Relaxed surfaces of ZnMgO2 (Pmc21)

Miller indices refer to the conventional cell with roughly a = 3.3 Å, b = 5.7 Å, c = 5.1 Å. A slab's termination, or an adsorbate's site, needn't be the most stable one. Unless it was free, the lattice is the bulk crystal's, which may come from another functional.

A (010) slab (6 Mg, 12 O and 6 Zn atoms), relaxed in r2SCAN:
24
Lattice="3.2648 0 0 0 5.153 0 0 0 29.2856" pbc="T T F"
O 0 3.174 7.22
Zn 0 4.989 7.468
Mg 1.632 2.576 8.003
O 1.632 0.616 8.13
O 1.632 3.186 9.94
Mg 1.632 0.004 10.041
O 0 0.605 10.911
Zn 0 2.599 10.875
Zn 0 0.009 12.792
O 0 3.178 12.769
O 1.632 0.611 13.731
Mg 1.632 2.588 13.675
Mg 1.632 0.011 15.61
O 1.632 3.188 15.554
O 0 0.602 16.516
Zn 0 2.586 16.494
Zn 0 0.023 18.411
O 0 3.182 18.374
Mg 1.632 2.581 19.245
O 1.632 0.61 19.346
O 1.632 3.193 21.155
Mg 1.632 5.152 21.283
Zn 0 2.413 21.817
O 0 0.598 22.065

A (110) slab (8 Mg, 16 O and 8 Zn atoms), relaxed in r2SCAN:
32
Lattice="5.153 0 0 0 6.4942 0 0 0 23.75" pbc="T T F"
O 0.611 0.017 7.222
O 0.603 3.249 7.217
Mg 2.48 6.474 7.336
Zn 2.419 3.24 7.537
Zn 0.03 4.886 8.031
Mg 0.001 1.63 8.053
O 3.191 1.592 8.109
O 3.185 4.878 8.139
O 0.599 1.613 9.968
Zn 2.569 1.606 10.047
O 0.619 4.88 10.01
Mg 2.588 4.859 10.04
Mg 0.018 0.011 10.924
Zn 0.02 3.24 10.896
O 3.181 3.233 10.945
O 3.195 6.48 10.947
O 0.619 3.226 12.803
Mg 2.595 3.201 12.826
O 0.605 6.473 12.805
Zn 2.597 6.466 12.854
Zn 5.145 1.605 13.703
Mg 0.012 4.847 13.71
O 3.196 4.825 13.74
O 3.176 1.598 13.782
O 0.615 1.619 15.641
O 0.608 4.827 15.611
Mg 2.578 1.581 15.697
Zn 2.607 4.82 15.719
Zn 4.996 6.466 16.213
Mg 5.056 3.232 16.414
O 3.188 3.194 16.528
O 3.179 6.456 16.533

A (120) slab (10 Mg, 20 O and 10 Zn atoms), relaxed in r2SCAN:
40
Lattice="5.153 0 0 0 8.6111 0 0 0 24.2865" pbc="T T F"
O 0.623 0.572 7.183
Mg 2.498 0.459 7.272
O 3.2 7.354 7.591
Zn 5.043 7.564 7.765
O 0.622 3.68 8.258
O 3.191 1.8 8.51
Mg 0.012 1.873 8.489
Zn 2.451 3.566 8.546
Mg 2.582 6.697 9.287
O 0.615 6.748 9.372
Zn 0.014 4.882 9.611
O 3.191 4.884 9.701
O 0.59 1.209 10.305
Zn 2.574 1.165 10.35
O 3.18 7.946 10.733
Mg 0.008 8.003 10.772
O 0.618 4.289 11.44
Mg 2.589 4.268 11.468
Zn 0.017 2.434 11.74
O 3.174 2.415 11.749
O 0.597 7.381 12.538
Zn 2.593 7.361 12.546
Mg 0.012 5.527 12.819
O 3.195 5.506 12.847
Mg 2.585 1.792 13.515
O 0.603 1.849 13.553
Zn 5.151 0.019 13.937
O 3.167 8.586 13.981
O 0.614 4.911 14.585
Zn 2.591 4.913 14.675
O 3.191 3.047 14.915
Mg 0.005 3.098 15
Zn 5.027 6.229 15.741
Mg 2.588 7.922 15.797
O 0.614 7.995 15.776
O 3.199 6.116 16.029
Zn 2.467 2.231 16.522
O 0.624 2.442 16.695
Mg 5.075 0.725 17.014
O 3.199 0.612 17.103

A (130) slab (14 Mg, 28 O and 14 Zn atoms), relaxed in r2SCAN:
56
Lattice="5.153 0 0 0 11.2893 0 0 0 25.7233" pbc="T T F"
Mg 2.497 0.809 7.228
O 0.622 0.933 7.166
O 3.197 10.354 7.198
Zn 5.031 10.531 7.415
O 3.191 1.898 8.691
Mg 0.011 1.971 8.687
Mg 2.587 9.304 8.692
O 0.623 3.788 8.823
O 0.62 9.38 8.81
O 3.191 7.503 8.902
Zn 2.454 3.625 9.078
Zn 5.019 7.638 9.114
O 0.594 0.949 10.326
Zn 2.58 0.892 10.355
Zn 0.011 4.699 10.385
Mg 2.581 6.558 10.441
O 3.181 10.31 10.373
Mg 0.013 10.371 10.449
O 3.189 4.692 10.472
O 0.617 6.585 10.531
Zn 0.02 1.873 11.972
O 3.177 1.857 11.967
Zn 2.595 9.371 12.021
Mg 2.589 3.727 12.072
O 0.619 3.754 12.051
O 3.184 7.483 12.105
O 0.598 9.396 12.051
Mg 0.009 7.527 12.161
O 0.608 0.933 13.618
Mg 2.585 0.889 13.562
Mg 0.012 4.689 13.651
O 3.195 4.662 13.673
Zn 0.018 10.334 13.703
O 3.174 10.309 13.673
Zn 2.596 6.543 13.751
O 0.601 6.558 13.756
O 3.194 1.831 15.192
Mg 0.005 1.858 15.282
O 0.613 3.724 15.251
Zn 2.588 3.716 15.339
Mg 2.589 9.334 15.274
Zn 0.004 7.524 15.368
O 3.17 7.467 15.397
O 0.604 9.395 15.351
Zn 2.443 0.778 16.61
Zn 5.031 4.791 16.645
O 0.615 0.913 16.821
O 3.199 4.628 16.9
O 3.196 10.325 16.913
Mg 2.588 6.445 17.036
O 0.614 6.517 17.032
Mg 0.011 10.401 17.032
Zn 2.454 9.174 18.308
Mg 5.073 7.607 18.495
O 0.62 9.351 18.525
O 3.199 7.483 18.557
